Relaxed structures: Fm-3m RbI(100) on P-421m AgYTe2(001)

2 cells of RbI(100) on 1 of AgYTe2(001), with [010] along [100]; the film is strained by −2.6% and −2.6% in the plane and +0.4% along its normal. The learned potential PET-MAD placed the film on the substrate, for up to three pairs of terminations. DFT then relaxed up to 6 Å on each side of the interface, with the rest of the substrate held and the rest of the film rigid, and the same atoms of each slab alone.

The interface (10 Ag, 10 I, 10 Rb, 20 Te and 10 Y atoms), relaxed in r2SCAN+rVV10:
60
Lattice="7.1244 0 0 0 7.1244 0 0 0 53.76" pbc="T T F"
Te 2.019 1.553 7.339
Te 5.11 5.587 7.338
Y 7.122 3.567 8.198
Ag 0.001 0.004 8.7
Ag 3.559 3.57 8.692
Y 3.564 0.001 9.503
Te 5.609 2.054 10.168
Te 1.514 5.077 10.169
Te 2.12 1.442 12.035
Te 5.004 5.682 12.035
Y 0 3.562 12.422
Ag 0 0 13.359
Ag 3.562 3.562 13.359
Y 3.562 0 14.296
Te 5.682 2.12 14.683
Te 1.442 5.004 14.683
Te 2.12 1.442 16.669
Te 5.004 5.682 16.669
Y 0 3.562 17.055
Ag 0 0 17.993
Ag 3.562 3.562 17.993
Y 3.562 0 18.93
Te 5.682 2.12 19.317
Te 1.442 5.004 19.317
Te 2.12 1.442 21.302
Te 5.004 5.682 21.302
Y 0 3.562 21.689
Ag 0 0 22.627
Ag 3.562 3.562 22.627
Y 3.562 0 23.564
Te 5.683 2.12 23.953
Te 1.441 5.003 23.954
Te 2.101 1.461 25.91
Te 5.026 5.661 25.91
Y 7.122 3.557 26.384
Ag 3.567 3.563 27.264
Ag 0.005 7.12 27.264
Y 3.559 7.121 28.034
Te 5.657 2.089 28.576
Te 1.467 5.023 28.578
I 3.549 0.006 31.253
Rb 3.543 3.566 31.558
Rb 7.111 7.123 31.55
I 7.104 3.563 32.117
I 3.54 3.559 35.344
Rb 3.546 7.12 35.327
I 7.109 7.12 35.342
Rb 7.101 3.557 35.55
I 3.532 0.002 39.075
Rb 7.094 0.002 39.075
Rb 3.532 3.564 39.075
I 7.094 3.564 39.075
I 7.091 0.003 42.744
I 3.529 3.566 42.744
Rb 3.542 0.01 42.752
Rb 7.105 3.572 42.752
I 3.532 0.003 46.423
Rb 7.095 0.003 46.404
Rb 3.533 3.566 46.404
I 7.094 3.565 46.423

The strained slab of Fm-3m RbI(100) alone (10 I and 10 Rb atoms), relaxed in r2SCAN+rVV10:
20
Lattice="7.1244 0 0 0 7.1244 0 0 0 28" pbc="T T F"
I 3.526 0.036 6.642
Rb 7.089 0.028 6.704
Rb 3.526 3.591 6.706
I 7.087 3.591 6.658
Rb 3.53 0.01 10.325
Rb 7.091 3.573 10.339
I 7.093 0.012 10.354
I 3.529 3.576 10.353
I 3.527 0.003 14.01
Rb 7.089 0.003 14.01
Rb 3.527 3.565 14.01
I 7.089 3.565 14.01
Rb 3.537 0.011 17.686
I 7.086 0.004 17.679
I 3.524 3.567 17.679
Rb 7.099 3.573 17.686
Rb 7.09 0.004 21.339
Rb 3.528 3.567 21.339
I 3.527 0.004 21.358
I 7.089 3.566 21.358
